Relaxed structures from a DFT study of these cases:
- a Si dangling bond (backed by three O) with added H near the interface of SiO2 on Si(001) (model 3)
- a Si dangling bond (backed by three O) near the interface of SiO2 on Si(001) (model 3)

They can include metastable forms and reference structures, such as a clean host or a free molecule. Learned potentials proposed many of the starting structures, and made any amorphous part.

A periodic cell (H7O69Si133, charge -1), relaxed in r2SCAN:
209
Lattice="10.8886 0 0 0 10.8886 0 0.5359 0.1607 30.0152" pbc="T T T"
O 8.338 2.724 0.237
O 2.828 8.23 0.161
Si 1.308 1.317 0.643
Si 4.495 4.134 0.59
Si 1.656 7.158 0.613
Si 3.96 9.344 0.615
Si 7.289 1.567 0.769
Si 9.449 3.809 0.797
Si 7.488 7.421 0.778
Si 9.183 9.136 0.753
Si 2.865 5.438 1.787
Si 2.839 0.069 1.94
Si 5.603 8.244 1.942
Si 8.343 5.545 1.96
Si 0.12 8.253 2.006
Si 0.076 2.649 2.128
Si 5.708 2.783 2.052
Si 8.342 10.874 2.112
Si 4.238 6.788 3.241
Si 4.24 1.409 3.312
Si 1.524 4.118 3.277
Si 7.005 4.189 3.393
Si 9.731 6.815 3.377
Si 1.486 9.616 3.356
Si 6.865 9.598 3.408
Si 9.673 1.312 3.507
Si 2.875 8.181 4.627
Si 2.871 2.769 4.673
Si 0.192 5.453 4.716
Si 5.571 5.495 4.71
Si 8.294 8.192 4.69
Si 5.545 0.069 4.757
Si 8.319 2.769 4.752
Si 0.168 10.889 4.821
Si 1.523 1.414 6.093
Si 6.931 1.422 6.099
Si 4.22 4.123 6.065
Si 9.704 4.106 6.092
Si 1.535 6.842 6.054
Si 6.939 6.848 6.078
Si 4.192 9.543 6.06
Si 9.645 9.527 6.103
Si 5.572 2.774 7.445
Si 2.871 5.483 7.44
Si 8.31 5.467 7.422
Si 0.14 8.169 7.428
Si 5.569 8.209 7.437
Si 2.852 10.911 7.438
Si 8.293 10.924 7.446
Si 0.15 2.745 7.467
Si 4.21 1.4 8.782
Si 9.656 1.386 8.826
Si 1.512 4.112 8.808
Si 6.95 4.119 8.805
Si 4.223 6.844 8.82
Si 9.672 6.813 8.791
Si 1.477 9.549 8.795
Si 6.917 9.575 8.807
Si 8.288 8.176 10.12
Si 5.548 0.065 10.156
Si 2.872 2.75 10.168
Si 8.285 2.752 10.19
Si 11.024 5.45 10.158
Si 5.595 5.476 10.17
Si 2.837 8.206 10.173
Si 11.016 10.897 10.174
Si 1.511 1.377 11.516
Si 4.241 4.111 11.537
Si 9.668 4.11 11.543
Si 1.493 6.798 11.522
Si 6.955 6.837 11.531
Si 9.621 9.519 11.496
Si 4.183 9.611 11.521
Si 6.874 1.418 11.553
Si 10.951 8.113 12.84
Si 5.566 8.241 12.814
Si 8.212 10.862 12.82
Si 11.045 2.726 12.86
Si 2.897 5.47 12.893
Si 8.309 5.471 12.92
Si 2.839 10.944 12.95
Si 5.548 2.791 12.991
Si 9.592 1.334 14.086
Si 1.419 9.463 14.143
Si 1.544 4.071 14.227
Si 4.26 6.917 14.207
Si 6.952 4.177 14.344
Si 9.645 6.812 14.332
Si 6.873 9.538 14.256
Si 4.181 1.428 14.39
Si 10.86 10.759 15.413
Si 8.357 2.695 15.542
Si 2.799 8.2 15.539
Si 11.084 5.409 15.586
Si 5.735 5.771 15.644
Si 8.226 8.191 15.652
Si 5.565 10.915 15.675
Si 3.002 2.98 15.772
O 1.019 0.861 16.194
Si 10.087 3.673 16.785
Si 7.244 1.158 16.928
Si 4.183 4.641 16.853
Si 1.761 6.581 16.9
Si 3.999 9.651 16.91
Si 9.368 9.75 16.912
Si 0.773 2.027 17.293
O 2.293 2.624 17.267
Si 6.876 7.122 17.262
O 2.987 5.624 17.424
O 8.326 10.916 17.436
H 3.09 10.593 17.62
O 4.991 4.008 18.111
H 9.694 4.075 18.146
O 6.713 1.987 18.228
O 1.027 7.204 18.211
O 9.959 8.995 18.242
Si 5.359 8.532 18.405
O 11.107 1.305 18.629
Si 6.274 3.405 18.875
O 7.532 4.437 18.873
O 9.507 6.443 18.967
Si 10.574 7.675 18.973
Si 7.936 6.004 19.139
O 6.019 9.774 19.273
O 4.707 7.509 19.518
Si 10.814 1.232 20.22
O 5.779 3.152 20.37
O 11.001 8.111 20.465
O 9.235 1.139 20.611
O 4.657 0.789 20.653
O 7.631 6.261 20.717
Si 5.614 10.383 20.735
O 0.627 10.753 20.748
O 0.537 2.578 20.839
O 3.17 2.91 20.916
Si 4.472 7.665 21.128
Si 4.646 2.325 21.175
O 2.96 7.199 21.447
Si 10.895 9.413 21.427
O 1.52 4.891 21.487
O 4.776 9.219 21.501
O 6.973 10.827 21.464
Si 1.76 3.278 21.629
O 9.313 9.659 21.694
Si 8.532 0.192 21.754
O 5.468 6.745 21.984
Si 6.93 6.101 22.187
Si 2.281 6.032 22.352
O 5.093 2.477 22.709
O 6.807 4.562 22.672
O 0.804 9.165 22.798
O 1.838 2.729 23.14
O 3.455 5.253 23.13
O 8.707 0.842 23.208
O 7.723 6.949 23.31
O 1.293 6.685 23.436
Si 6.057 3.439 23.594
H 1.065 2.597 23.704
Si 0.661 8.066 23.981
O 9.998 7.816 24.249
O 7.093 2.5 24.357
Si 7.897 1.118 24.607
O 5.161 4.178 24.711
Si 3.835 5.089 24.686
Si 8.569 7.23 24.668
O 6.89 10.732 24.841
H 10.771 1.988 24.986
O 4.184 6.541 25.289
O 1.394 8.578 25.304
O 2.59 4.441 25.456
O 8.744 5.836 25.462
O 7.888 8.36 25.606
O 5.362 8.805 25.826
O 8.821 1.248 25.876
Si 6.807 9.526 25.915
H 2.933 10.442 26.019
Si 10.21 2.146 26.379
Si 4.579 7.55 26.477
Si 2.192 9.284 26.528
O 9.3 3.54 26.718
O 0.793 2.956 26.803
Si 2.151 3.717 26.834
Si 9.112 5.115 26.875
O 3.229 8.168 27.132
O 3.367 2.724 27.235
O 5.649 4.09 27.436
O 6.981 10.115 27.425
O 10.448 5.882 27.465
O 5.517 6.757 27.547
O 10.455 1.02 27.626
O 5.5 1.412 27.727
O 1.163 9.756 27.675
O 7.855 5.447 27.875
Si 4.779 2.832 27.968
O 2.052 4.912 27.952
Si 6.264 5.43 28.115
Si 6.238 0.189 28.481
Si 11.055 10.733 28.502
Si 0.704 5.553 28.566
O 9.935 9.76 29.204
O 5.142 10.184 29.293
O 1.241 6.861 29.374
H 7.742 7.372 29.356
O 7.273 0.859 29.525
O 4.546 3.129 29.557
O 10.896 4.519 29.597
H 2.444 2.421 29.709
O 5.949 5.346 29.724
O 0.96 0.397 29.821

A periodic cell (H7O69Si133, charge -1), relaxed in r2SCAN:
209
Lattice="10.8886 0 0 0 10.8886 0 0.5359 0.1607 30.0152" pbc="T T T"
O 8.333 2.659 0.243
O 2.819 8.143 0.166
Si 4.421 4.029 0.626
Si 1.67 7.037 0.591
Si 3.941 9.263 0.631
Si 1.283 1.245 0.715
Si 9.145 9.05 0.735
Si 7.264 1.51 0.757
Si 9.455 3.729 0.812
Si 7.452 7.334 0.756
Si 2.842 5.36 1.836
Si 8.332 5.476 1.946
Si 5.585 8.167 1.947
Si 0.097 8.155 1.951
Si 2.835 10.883 1.961
Si 5.688 2.709 2.057
Si 8.313 10.801 2.09
Si 0.055 2.587 2.179
Si 4.226 1.346 3.328
Si 1.496 4.061 3.317
Si 4.223 6.725 3.259
Si 1.453 9.53 3.332
Si 6.986 4.129 3.383
Si 9.711 6.755 3.365
Si 6.843 9.537 3.405
Si 9.633 1.236 3.513
Si 2.851 8.125 4.627
Si 2.858 2.712 4.688
Si 0.164 5.409 4.73
Si 5.563 5.438 4.714
Si 8.28 8.14 4.683
Si 8.294 2.712 4.751
Si 0.147 10.817 4.808
Si 5.532 10.899 4.764
Si 1.498 1.355 6.085
Si 6.909 1.376 6.104
Si 4.205 4.076 6.07
Si 9.676 4.057 6.093
Si 1.512 6.799 6.061
Si 6.924 6.804 6.075
Si 4.167 9.495 6.058
Si 9.624 9.476 6.104
Si 2.856 5.444 7.441
Si 8.292 5.429 7.422
Si 11.012 8.133 7.433
Si 5.551 8.169 7.431
Si 2.833 10.87 7.436
Si 8.279 10.886 7.445
Si 0.134 2.701 7.46
Si 5.557 2.736 7.451
Si 4.187 1.368 8.778
Si 9.638 1.355 8.825
Si 1.493 4.077 8.801
Si 6.93 4.092 8.807
Si 4.205 6.814 8.819
Si 9.652 6.78 8.789
Si 1.458 9.52 8.797
Si 6.896 9.545 8.801
Si 8.271 8.153 10.114
Si 5.532 10.932 10.15
Si 2.858 2.727 10.163
Si 8.274 2.734 10.186
Si 11.01 5.425 10.151
Si 5.581 5.456 10.171
Si 2.824 8.184 10.171
Si 11.002 10.876 10.175
Si 1.496 1.364 11.514
Si 6.856 1.409 11.54
Si 4.223 4.097 11.534
Si 9.653 4.098 11.541
Si 1.475 6.78 11.515
Si 6.939 6.825 11.531
Si 9.6 9.502 11.488
Si 4.168 9.598 11.516
Si 10.932 8.099 12.831
Si 5.555 8.24 12.812
Si 8.195 10.86 12.803
Si 11.038 2.725 12.856
Si 2.882 5.462 12.887
Si 8.3 5.469 12.918
Si 2.829 10.938 12.945
Si 5.542 2.79 12.984
Si 9.576 1.337 14.063
Si 1.399 9.456 14.123
Si 1.529 4.078 14.23
Si 4.245 6.914 14.197
Si 6.859 9.554 14.248
Si 6.941 4.186 14.344
Si 9.63 6.812 14.338
Si 4.174 1.435 14.379
Si 10.855 10.776 15.386
Si 8.359 2.704 15.524
Si 2.777 8.197 15.518
Si 11.071 5.413 15.602
Si 5.731 5.797 15.641
Si 8.222 8.225 15.638
Si 5.553 10.931 15.674
Si 3.008 2.997 15.759
O 1.028 0.897 16.124
Si 10.088 3.663 16.795
Si 7.243 1.188 16.92
Si 4.182 4.662 16.85
Si 1.751 6.597 16.91
Si 3.952 9.672 16.873
Si 9.373 9.786 16.899
O 2.308 2.626 17.249
Si 6.851 7.193 17.243
Si 0.792 2.021 17.272
O 2.98 5.639 17.422
O 8.326 10.945 17.42
H 3.031 10.621 17.556
O 4.998 4.027 18.096
O 6.759 2.059 18.203
H 9.692 4.058 18.158
O 1.035 7.242 18.22
O 9.978 9.044 18.224
Si 5.322 8.604 18.383
O 11.161 1.248 18.591
Si 6.324 3.487 18.842
O 7.557 4.548 18.774
O 9.506 6.506 18.949
Si 10.578 7.729 18.974
Si 7.921 6.108 19.115
O 5.969 9.903 19.162
O 4.714 7.617 19.547
Si 10.946 1.277 20.202
O 5.929 3.298 20.356
O 10.98 8.181 20.467
O 4.763 1.019 20.584
O 9.367 1.258 20.611
Si 5.617 10.556 20.624
O 0.802 2.618 20.676
O 7.57 6.418 20.664
O 0.709 10.792 20.782
O 3.386 3.097 21.135
Si 4.485 7.893 21.148
Si 4.875 2.493 21.273
O 7.044 10.87 21.29
O 4.652 9.489 21.379
Si 10.915 9.475 21.447
O 1.631 4.996 21.481
O 3.023 7.32 21.527
Si 1.874 3.379 21.621
Si 8.557 0.321 21.693
O 9.358 9.797 21.744
O 5.59 7.228 22.084
Si 6.877 6.25 22.16
Si 2.393 6.1 22.391
O 6.413 4.788 22.478
O 5.487 2.476 22.747
O 0.788 9.152 22.822
O 8.564 1.047 23.117
O 1.565 2.81 23.097
O 3.571 5.299 23.15
O 7.829 6.879 23.336
O 1.393 6.702 23.507
H 7.954 3.697 23.64
Si 6.477 3.488 23.676
H 2.044 3.177 23.849
Si 0.688 8.062 24.009
O 10.052 7.743 24.358
Si 7.949 1.097 24.623
O 5.455 4.306 24.737
Si 4.041 5.025 24.668
Si 8.631 7.093 24.714
O 6.804 2.176 24.823
O 7.348 10.488 24.922
O 2.821 4.095 25.279
O 1.403 8.653 25.317
O 4.044 6.452 25.435
O 8.843 5.672 25.484
O 9.279 1.359 25.557
O 7.925 8.091 25.795
O 5.442 8.713 25.791
Si 6.926 9.357 25.975
H 2.927 10.56 25.983
O 0.773 2.609 26.127
Si 4.543 7.553 26.492
Si 2.203 9.396 26.501
Si 10.167 2.155 26.624
Si 2.061 3.486 26.566
O 9.408 3.533 27.043
Si 9.008 5.103 26.981
O 3.254 8.311 27.125
O 3.12 2.543 27.349
O 5.311 4.067 27.456
O 1.639 4.711 27.538
O 6.957 10.067 27.454
O 5.396 6.755 27.631
O 1.154 9.903 27.634
O 10.193 5.966 27.72
O 5.371 1.349 27.763
O 7.628 5.303 27.798
O 10.397 1.133 27.88
Si 4.577 2.732 28.011
Si 6.054 5.356 28.113
Si 0.608 5.45 28.531
Si 6.174 11.03 28.485
Si 11.037 10.717 28.594
O 9.915 9.689 29.178
O 1.414 6.644 29.276
H 7.69 7.26 29.341
O 5.118 10.115 29.315
O 7.23 0.853 29.485
O 4.414 3.027 29.611
O 10.963 4.378 29.617
H 2.325 2.322 29.708
O 5.84 5.244 29.733
O 0.911 0.286 29.95

A periodic cell (H7O69Si133, charge +1), relaxed in r2SCAN:
209
Lattice="10.8886 0 0 0 10.8886 0 0.5359 0.1607 30.0152" pbc="T T T"
O 2.806 8.2 0.137
O 8.303 2.717 0.231
Si 1.652 7.114 0.609
Si 3.929 9.316 0.627
Si 1.295 1.285 0.71
Si 4.402 4.106 0.651
Si 7.246 1.567 0.782
Si 9.414 3.79 0.826
Si 7.45 7.382 0.78
Si 9.139 9.098 0.756
Si 2.817 5.419 1.845
Si 5.573 8.216 1.946
Si 2.834 0.039 1.971
Si 8.318 5.525 1.982
Si 0.09 8.211 1.979
Si 0.048 2.634 2.148
Si 5.674 2.769 2.069
Si 8.302 10.851 2.098
Si 4.225 1.386 3.338
Si 1.488 4.092 3.318
Si 4.219 6.77 3.265
Si 1.457 9.575 3.35
Si 6.98 4.168 3.409
Si 9.715 6.793 3.387
Si 6.841 9.572 3.411
Si 9.636 1.283 3.507
Si 2.851 8.159 4.64
Si 2.853 2.743 4.694
Si 0.164 5.435 4.741
Si 5.553 5.475 4.727
Si 8.278 8.173 4.695
Si 5.533 0.043 4.772
Si 8.295 2.742 4.761
Si 0.144 10.859 4.812
Si 1.503 1.381 6.095
Si 6.917 1.396 6.114
Si 4.206 4.099 6.079
Si 9.682 4.078 6.104
Si 1.52 6.819 6.07
Si 6.928 6.828 6.085
Si 4.175 9.52 6.068
Si 9.631 9.504 6.109
Si 8.297 5.445 7.431
Si 5.559 8.188 7.442
Si 11.018 8.151 7.437
Si 2.838 10.888 7.444
Si 0.139 2.718 7.47
Si 5.562 2.752 7.457
Si 2.861 5.461 7.452
Si 8.286 10.902 7.456
Si 4.199 1.375 8.787
Si 9.652 1.362 8.834
Si 1.505 4.083 8.81
Si 6.943 4.097 8.814
Si 4.22 6.821 8.827
Si 9.666 6.788 8.795
Si 1.471 9.527 8.803
Si 6.91 9.551 8.812
Si 8.285 8.154 10.122
Si 2.869 2.728 10.173
Si 8.287 2.733 10.193
Si 11.023 5.425 10.158
Si 5.594 5.456 10.179
Si 2.838 8.186 10.176
Si 5.544 10.932 10.158
Si 11.014 10.877 10.182
Si 1.513 1.355 11.523
Si 6.876 1.398 11.547
Si 4.243 4.087 11.541
Si 9.675 4.088 11.549
Si 1.499 6.772 11.516
Si 6.961 6.814 11.536
Si 9.62 9.495 11.496
Si 4.187 9.588 11.525
Si 10.957 8.085 12.83
Si 5.577 8.222 12.818
Si 8.212 10.844 12.812
Si 11.054 2.708 12.869
Si 2.903 5.45 12.892
Si 8.32 5.452 12.924
Si 5.562 2.771 12.988
Si 2.848 10.924 12.952
Si 9.592 1.312 14.078
Si 1.426 9.432 14.128
Si 1.561 4.055 14.233
Si 4.275 6.891 14.205
Si 6.969 4.154 14.346
Si 9.665 6.788 14.333
Si 6.884 9.526 14.258
Si 4.202 1.408 14.385
Si 10.883 10.748 15.389
Si 8.372 2.673 15.547
Si 2.809 8.173 15.523
Si 11.101 5.389 15.6
Si 5.759 5.751 15.647
Si 8.27 8.198 15.639
Si 5.579 10.9 15.684
Si 3.048 2.973 15.759
O 1.075 0.877 16.094
Si 10.113 3.64 16.791
Si 7.261 1.144 16.94
Si 4.214 4.629 16.87
Si 1.791 6.561 16.897
Si 3.997 9.626 16.895
Si 9.404 9.759 16.915
Si 0.829 2.002 17.232
Si 6.913 7.127 17.235
O 2.343 2.602 17.256
O 3.015 5.61 17.44
O 8.347 10.905 17.455
H 3.098 10.549 17.643
O 5.003 4 18.154
H 9.729 4.007 18.168
O 1.08 7.21 18.217
O 6.736 1.975 18.253
O 9.987 8.996 18.254
Si 5.384 8.522 18.37
O 11.21 1.198 18.548
Si 6.303 3.398 18.883
O 7.554 4.44 18.897
O 9.559 6.426 18.947
Si 10.614 7.668 18.95
Si 7.982 6.008 19.09
O 6.002 9.797 19.239
O 4.792 7.496 19.532
Si 10.918 1.208 20.126
O 5.844 3.148 20.407
O 9.325 1.142 20.486
O 11.02 8.092 20.465
O 4.68 0.783 20.743
O 0.658 2.57 20.701
O 7.713 6.289 20.701
Si 5.656 10.385 20.708
O 0.692 10.745 20.75
O 3.255 2.932 21.059
Si 4.567 7.661 21.127
Si 4.727 2.326 21.227
O 1.591 4.938 21.413
Si 10.925 9.411 21.391
O 7.034 10.865 21.383
O 3.047 7.242 21.483
O 4.915 9.194 21.538
Si 8.592 0.233 21.615
Si 1.772 3.316 21.585
O 9.35 9.691 21.688
O 5.525 6.684 22.002
Si 7.01 6.096 22.133
Si 2.349 6.045 22.31
O 7.029 4.568 22.715
O 5.245 2.483 22.769
O 0.78 9.141 22.798
O 8.737 0.979 23.041
O 1.494 2.825 23.099
O 3.499 5.225 23.109
O 7.769 6.955 23.32
O 1.376 6.668 23.443
Si 6.2 3.47 23.607
H 1.975 3.23 23.828
Si 0.734 8.046 23.966
O 10.092 7.682 24.348
Si 8.109 1.199 24.497
O 7.25 2.586 24.477
Si 8.595 7.318 24.629
O 5.34 4.332 24.677
Si 3.924 5.109 24.652
H 8.366 5.02 24.837
O 7.209 10.787 24.916
O 2.74 4.218 25.317
O 4.068 6.564 25.327
O 1.421 8.616 25.286
O 8.679 5.72 25.44
O 9.349 1.408 25.514
O 7.959 8.343 25.676
O 5.455 8.812 25.717
Si 6.877 9.564 25.936
H 2.864 10.607 25.894
O 0.758 2.703 26.182
Si 4.551 7.65 26.429
Si 2.175 9.442 26.458
Si 2.053 3.567 26.627
Si 10.179 2.184 26.651
O 9.32 3.56 26.954
Si 8.991 5.118 27.083
O 3.27 8.393 27.075
O 3.145 2.612 27.321
O 5.325 4.139 27.42
O 6.942 10.174 27.429
O 5.415 6.826 27.534
O 1.657 4.78 27.611
O 10.222 6.028 27.569
O 1.098 9.945 27.553
O 5.391 1.435 27.731
O 7.608 5.393 27.801
O 10.359 1.163 27.885
Si 4.589 2.807 28.02
Si 6.011 5.44 28.121
Si 6.156 0.222 28.506
Si 0.589 5.546 28.544
Si 11.032 10.738 28.595
O 9.918 9.716 29.18
O 1.351 6.751 29.28
O 5.094 10.178 29.289
H 7.708 7.309 29.356
O 7.218 0.921 29.486
O 10.8 4.488 29.54
O 4.422 3.113 29.597
H 2.343 2.365 29.703
O 5.787 5.342 29.717
O 0.964 0.319 29.893

A periodic cell (H7O69Si133, charge +1), relaxed in r2SCAN:
209
Lattice="10.8886 0 0 0 10.8886 0 0.5359 0.1607 30.0152" pbc="T T T"
O 2.784 8.195 0.126
O 8.298 2.7 0.222
Si 1.63 7.117 0.622
Si 3.916 9.31 0.61
Si 1.29 1.305 0.721
Si 4.389 4.114 0.651
Si 7.231 1.564 0.786
Si 9.414 3.766 0.822
Si 7.447 7.389 0.769
Si 9.133 9.11 0.754
Si 2.801 5.419 1.848
Si 5.562 8.214 1.935
Si 2.829 0.038 1.961
Si 8.324 5.525 1.959
Si 0.081 8.226 1.987
Si 5.666 2.778 2.067
Si 8.289 10.852 2.104
Si 10.922 2.627 2.172
Si 4.218 1.388 3.333
Si 1.477 4.094 3.325
Si 4.211 6.77 3.261
Si 6.983 4.173 3.399
Si 9.706 6.795 3.381
Si 1.454 9.583 3.353
Si 6.827 9.568 3.409
Si 9.622 1.275 3.522
Si 2.846 8.161 4.639
Si 2.846 2.743 4.694
Si 0.155 5.44 4.743
Si 5.552 5.476 4.72
Si 8.268 8.171 4.692
Si 5.525 0.045 4.769
Si 8.286 2.746 4.764
Si 0.14 10.859 4.82
Si 1.497 1.384 6.098
Si 6.909 1.398 6.114
Si 4.204 4.099 6.075
Si 9.675 4.082 6.105
Si 1.515 6.822 6.07
Si 6.921 6.828 6.085
Si 4.168 9.523 6.068
Si 9.624 9.501 6.11
Si 8.29 5.448 7.432
Si 2.858 5.462 7.449
Si 5.552 8.19 7.441
Si 11.012 8.151 7.439
Si 2.832 10.89 7.445
Si 0.134 2.722 7.471
Si 5.555 2.753 7.459
Si 8.28 10.903 7.454
Si 4.193 1.376 8.789
Si 9.647 1.364 8.833
Si 1.502 4.086 8.81
Si 6.938 4.099 8.816
Si 4.215 6.823 8.826
Si 9.661 6.788 8.797
Si 1.466 9.529 8.805
Si 6.904 9.553 8.811
Si 8.28 8.156 10.122
Si 2.865 2.73 10.174
Si 8.284 2.736 10.194
Si 11.02 5.426 10.159
Si 5.59 5.459 10.179
Si 2.834 8.188 10.177
Si 5.54 10.933 10.159
Si 11.01 10.88 10.184
Si 1.509 1.358 11.525
Si 6.873 1.4 11.546
Si 4.24 4.089 11.541
Si 1.495 6.774 11.517
Si 6.958 6.816 11.539
Si 9.615 9.496 11.495
Si 4.185 9.588 11.528
Si 9.672 4.089 11.552
Si 10.951 8.085 12.828
Si 5.575 8.223 12.822
Si 8.208 10.846 12.811
Si 11.052 2.711 12.874
Si 2.901 5.452 12.892
Si 8.319 5.455 12.928
Si 5.563 2.775 12.987
Si 2.844 10.926 12.953
Si 9.588 1.312 14.079
Si 1.419 9.432 14.124
Si 1.56 4.061 14.237
Si 4.275 6.887 14.207
Si 9.663 6.791 14.339
Si 6.884 9.53 14.26
Si 4.203 1.413 14.381
Si 6.968 4.155 14.35
Si 10.882 10.751 15.39
Si 2.801 8.169 15.512
Si 8.372 2.674 15.551
Si 11.098 5.389 15.61
Si 8.271 8.207 15.644
Si 5.761 5.752 15.654
Si 5.578 10.906 15.684
Si 3.058 2.982 15.756
O 1.079 0.887 16.075
Si 10.115 3.634 16.8
Si 7.258 1.15 16.947
Si 4.218 4.633 16.884
Si 1.79 6.567 16.903
Si 3.984 9.629 16.873
Si 9.406 9.767 16.924
Si 0.843 2.001 17.226
O 2.354 2.603 17.249
Si 6.913 7.133 17.237
O 3.013 5.614 17.442
O 8.345 10.912 17.462
H 3.085 10.549 17.625
O 4.995 4.006 18.177
H 9.726 3.995 18.177
O 1.085 7.228 18.219
O 6.734 1.986 18.257
Si 5.357 8.518 18.349
O 9.987 9.006 18.265
O 0.365 1.184 18.543
Si 6.301 3.405 18.901
O 7.549 4.452 18.905
O 9.566 6.427 18.923
Si 10.614 7.674 18.956
Si 7.987 6.02 19.094
O 5.959 9.801 19.211
O 4.751 7.493 19.5
Si 10.988 1.174 20.124
O 5.864 3.143 20.428
O 9.393 1.116 20.476
O 11.006 8.083 20.478
O 0.752 2.514 20.718
O 7.738 6.326 20.696
Si 5.683 10.345 20.709
O 0.763 10.707 20.733
O 4.749 0.767 20.832
Si 4.561 7.628 21.102
O 3.33 2.891 21.231
Si 4.817 2.306 21.318
O 7.109 10.761 21.319
O 1.633 4.896 21.419
Si 10.992 9.396 21.418
O 3.04 7.224 21.48
O 4.943 9.15 21.53
Si 8.634 0.225 21.598
Si 1.815 3.283 21.642
O 9.446 9.732 21.791
O 5.51 6.617 21.935
Si 7.029 6.128 22.133
Si 2.361 6.023 22.317
O 7.077 4.593 22.695
O 5.432 2.453 22.833
O 0.891 9.107 22.796
O 8.653 1.072 22.981
O 3.52 5.215 23.12
O 1.461 2.835 23.159
O 7.692 7.054 23.297
O 1.382 6.623 23.454
Si 6.307 3.537 23.652
H 1.949 3.256 23.874
Si 0.713 8.002 23.953
O 10.051 7.699 24.214
Si 8.103 1.216 24.464
O 7.364 2.683 24.612
Si 8.57 7.299 24.62
O 5.381 4.36 24.691
Si 3.961 5.127 24.655
O 7.153 10.87 24.907
O 2.778 4.237 25.342
O 4.084 6.586 25.32
O 1.349 8.536 25.325
O 9.409 1.349 25.444
O 8.615 5.889 25.474
O 7.999 8.461 25.598
O 5.46 8.84 25.722
H 2.805 10.559 25.801
Si 6.885 9.6 25.905
H 8.353 3.306 26.021
O 0.715 2.848 26.233
Si 4.565 7.671 26.423
Si 2.143 9.409 26.427
Si 10.212 2.136 26.577
O 9.096 3.546 26.65
Si 2.092 3.62 26.658
Si 8.911 5.297 26.926
O 3.269 8.403 27.063
O 3.133 2.595 27.326
O 5.311 4.143 27.423
O 6.955 10.207 27.407
O 5.43 6.836 27.525
O 1.094 9.974 27.532
O 10.254 5.884 27.555
O 5.392 1.442 27.73
O 1.757 4.817 27.674
O 7.612 5.346 27.843
O 10.347 1.187 27.853
Si 4.582 2.806 28.025
Si 6.006 5.445 28.122
Si 6.152 0.218 28.497
Si 0.604 5.498 28.573
Si 11.033 10.751 28.584
O 9.917 9.743 29.177
O 1.278 6.745 29.325
H 7.706 7.323 29.343
O 5.088 10.164 29.268
O 7.205 0.914 29.491
O 10.842 4.391 29.532
O 4.419 3.112 29.6
H 2.341 2.411 29.741
O 5.761 5.356 29.715
O 0.96 0.367 29.864
